Relaxed structures from a DFT study of a single Cu adatom on Ta(110) with Cu in a quarter of its top layer

They can include metastable forms and reference structures, such as a clean host or a free molecule. Learned potentials proposed many of the starting structures, and made any amorphous part.

A clean slab (Cu4Ta60), relaxed in r2SCAN+rVV10 with the first 32 atoms held:
64
Lattice="11.4114 0 0 -3.8038 10.7588 0 0 0 22.5" pbc="T T F"
Ta 0 0 2
Ta 2.853 0 2
Ta 5.706 0 2
Ta 8.559 0 2
Ta -0.951 2.69 2
Ta 1.902 2.69 2
Ta 4.755 2.69 2
Ta 7.608 2.69 2
Ta -1.902 5.38 2
Ta 0.951 5.379 2
Ta 3.804 5.38 2
Ta 6.657 5.379 2
Ta -2.853 8.069 2
Ta 0 8.069 2
Ta 2.853 8.069 2
Ta 5.706 8.069 2
Ta 0.951 1.345 4.329
Ta 3.804 1.345 4.329
Ta 6.657 1.345 4.329
Ta 9.51 1.345 4.329
Ta 0 4.035 4.329
Ta 2.853 4.035 4.329
Ta 5.706 4.035 4.329
Ta 8.559 4.035 4.329
Ta -0.951 6.724 4.329
Ta 1.902 6.724 4.329
Ta 4.755 6.724 4.329
Ta 7.608 6.724 4.329
Ta -1.902 9.414 4.329
Ta 0.951 9.414 4.329
Ta 3.804 9.414 4.329
Ta 6.657 9.414 4.329
Ta 4.747 2.696 6.628
Ta 10.452 2.696 6.628
Ta 0.959 5.374 6.628
Ta 6.665 5.374 6.628
Ta 2.845 8.075 6.628
Ta 8.55 8.075 6.628
Ta -0.943 10.753 6.628
Ta 4.763 10.753 6.628
Ta 1.921 2.716 6.664
Ta 7.626 2.716 6.664
Ta 3.785 5.353 6.664
Ta 9.491 5.353 6.664
Ta 0.019 8.095 6.664
Ta 5.724 8.095 6.664
Ta 1.883 10.733 6.664
Ta 7.589 10.733 6.664
Cu 0.951 1.345 8.681
Cu 6.657 1.345 8.681
Cu -0.951 6.724 8.681
Cu 4.755 6.724 8.681
Ta 3.804 1.345 8.801
Ta 9.51 1.345 8.801
Ta 0 4.035 8.801
Ta 5.706 4.035 8.801
Ta 1.902 6.724 8.801
Ta 7.608 6.724 8.801
Ta -1.902 9.414 8.801
Ta 3.804 9.414 8.801
Ta 2.853 4.035 8.879
Ta 8.559 4.035 8.879
Ta 0.951 9.414 8.879
Ta 6.657 9.414 8.879

A clean slab (Cu4Ta60), relaxed in PBEsol with the first 32 atoms held:
64
Lattice="11.3674 0 0 -3.7891 10.7173 0 0 0 22.4132" pbc="T T F"
Ta 0 0 1.992
Ta 2.842 0 1.992
Ta 5.684 0 1.992
Ta 8.526 0 1.992
Ta -0.947 2.679 1.992
Ta 1.895 2.679 1.992
Ta 4.736 2.679 1.992
Ta 7.578 2.679 1.992
Ta -1.895 5.359 1.992
Ta 0.947 5.359 1.992
Ta 3.789 5.359 1.992
Ta 6.631 5.359 1.992
Ta -2.842 8.038 1.992
Ta 0 8.038 1.992
Ta 2.842 8.038 1.992
Ta 5.684 8.038 1.992
Ta 0.947 1.34 4.313
Ta 3.789 1.34 4.313
Ta 6.631 1.34 4.313
Ta 9.473 1.34 4.313
Ta 0 4.019 4.313
Ta 2.842 4.019 4.313
Ta 5.684 4.019 4.313
Ta 8.525 4.019 4.313
Ta -0.947 6.698 4.313
Ta 1.895 6.698 4.313
Ta 4.736 6.698 4.313
Ta 7.578 6.698 4.313
Ta -1.895 9.378 4.313
Ta 0.947 9.378 4.313
Ta 3.789 9.378 4.313
Ta 6.631 9.378 4.313
Ta 1.913 2.706 6.633
Ta 4.731 2.683 6.605
Ta 7.597 2.706 6.633
Ta 10.414 2.683 6.605
Ta 3.77 5.332 6.633
Ta 9.454 5.332 6.633
Ta 0.953 5.355 6.605
Ta 6.637 5.355 6.605
Ta 2.836 8.042 6.605
Ta 8.52 8.042 6.605
Ta 0.019 8.065 6.633
Ta 5.703 8.065 6.633
Ta -0.942 10.713 6.605
Ta 1.876 10.691 6.633
Ta 4.742 10.713 6.605
Ta 7.559 10.691 6.633
Cu 0.947 1.34 8.658
Cu 6.631 1.34 8.658
Cu -0.947 6.698 8.658
Cu 4.736 6.698 8.658
Ta 3.789 1.34 8.766
Ta 9.473 1.34 8.766
Ta 0 4.019 8.766
Ta 2.842 4.019 8.838
Ta 5.684 4.019 8.766
Ta 8.525 4.019 8.838
Ta 1.895 6.698 8.766
Ta 7.578 6.698 8.766
Ta -1.895 9.378 8.766
Ta 0.947 9.378 8.838
Ta 3.789 9.378 8.766
Ta 6.631 9.378 8.838

A clean slab (Cu4Ta60), relaxed in RPBE with the first 32 atoms held:
64
Lattice="11.5673 0 0 -3.8558 10.9058 0 0 0 22.8073" pbc="T T F"
Ta 0 0 2.027
Ta 2.892 0 2.027
Ta 5.784 0 2.027
Ta 8.675 0 2.027
Ta -0.964 2.727 2.027
Ta 1.928 2.727 2.027
Ta 4.82 2.727 2.027
Ta 7.712 2.727 2.027
Ta -1.928 5.453 2.027
Ta 0.964 5.453 2.027
Ta 3.856 5.453 2.027
Ta 6.748 5.453 2.027
Ta -2.892 8.179 2.027
Ta 0 8.179 2.027
Ta 2.892 8.179 2.027
Ta 5.784 8.179 2.027
Ta 0.964 1.363 4.388
Ta 3.856 1.363 4.388
Ta 6.748 1.363 4.388
Ta 9.639 1.363 4.388
Ta 0 4.09 4.388
Ta 2.892 4.09 4.388
Ta 5.784 4.09 4.388
Ta 8.675 4.09 4.388
Ta -0.964 6.816 4.388
Ta 1.928 6.816 4.388
Ta 4.82 6.816 4.388
Ta 7.712 6.816 4.388
Ta -1.928 9.543 4.388
Ta 0.964 9.543 4.388
Ta 3.856 9.543 4.388
Ta 6.748 9.543 4.388
Ta 4.811 2.733 6.718
Ta 10.595 2.733 6.718
Ta 0.972 5.447 6.718
Ta 6.756 5.447 6.718
Ta 2.883 8.185 6.718
Ta 8.667 8.185 6.718
Ta -0.955 10.9 6.718
Ta 4.828 10.9 6.718
Ta 1.947 2.754 6.755
Ta 7.731 2.754 6.755
Ta 3.837 5.426 6.755
Ta 9.62 5.426 6.755
Ta 0.019 8.207 6.755
Ta 5.803 8.207 6.755
Ta 1.909 10.879 6.755
Ta 7.692 10.879 6.755
Cu 0.964 1.363 8.834
Cu 6.748 1.363 8.834
Cu -0.964 6.816 8.834
Cu 4.82 6.816 8.834
Ta 3.856 1.363 8.91
Ta 9.639 1.363 8.91
Ta 0 4.09 8.91
Ta 5.784 4.09 8.91
Ta 1.928 6.816 8.91
Ta 7.712 6.816 8.91
Ta -1.928 9.543 8.91
Ta 3.856 9.543 8.91
Ta 2.892 4.09 8.994
Ta 8.675 4.09 8.994
Ta 0.964 9.543 8.994
Ta 6.748 9.543 8.994
